Relaxed surfaces of Na2TiGeO5 (P4/nmm)

Miller indices refer to the conventional cell with roughly a = 6.7 Å, c = 5.2 Å. A slab's termination, or an adsorbate's site, needn't be the most stable one. Unless it was free, the lattice is the bulk crystal's, which may come from another functional.

A (101) slab (6 Ge, 12 Na, 30 O and 6 Ti atoms), relaxed in r2SCAN with the first 22 atoms held:
54
Lattice="6.6432 0 0 0 8.3986 0 0 0 26.7913" pbc="T T F"
O 3.548 2.444 11.252
O 6.417 2.444 11.252
Na 0 4.716 11.474
Na 3.322 4.716 11.474
O 0.226 6.987 11.697
O 3.096 6.987 11.697
Ti 4.982 7.372 12.195
O 1.661 0.952 12.407
Ge 1.661 7.601 12.491
O 4.982 5.495 12.851
O 4.982 0.017 13.543
Na 0 2.088 13.507
Na 3.322 2.088 13.507
O 1.661 4.16 13.47
O 1.661 7.081 14.162
Ge 4.982 4.974 14.523
O 4.982 3.225 14.607
Ti 1.661 5.203 14.819
O 3.548 5.588 15.317
O 6.417 5.588 15.317
Na 0 7.86 15.539
Na 3.322 7.86 15.539
O 0.128 4.021 7.521
O 3.194 4.021 7.521
Na 0.199 1.733 7.828
Na 3.123 1.733 7.828
Ti 4.982 4.158 8.246
Ge 1.661 4.64 8.308
O 1.661 6.335 8.325
O 4.982 2.352 8.836
O 1.661 0.995 9.416
O 4.982 5.298 9.499
Na 0.078 7.286 9.5
Na 3.243 7.286 9.5
O 1.661 3.84 9.901
O 4.982 0.058 10.412
Ge 4.982 1.783 10.544
Ti 1.661 2.048 10.807
O 0.231 1.717 15.656
O 3.091 1.717 15.656
Ti 4.982 2.069 16.281
O 1.661 4.082 16.392
Ge 1.661 2.317 16.463
O 4.982 0.314 17.021
O 1.661 7.521 17.236
O 4.982 3.233 17.472
Na 3.411 4.913 17.69
Na 6.554 4.913 17.69
O 1.661 1.88 18.137
O 4.982 6.229 18.369
Ge 4.982 7.923 18.637
Ti 1.661 0.092 18.657
O 3.414 8.318 19.383
O 6.551 8.318 19.383
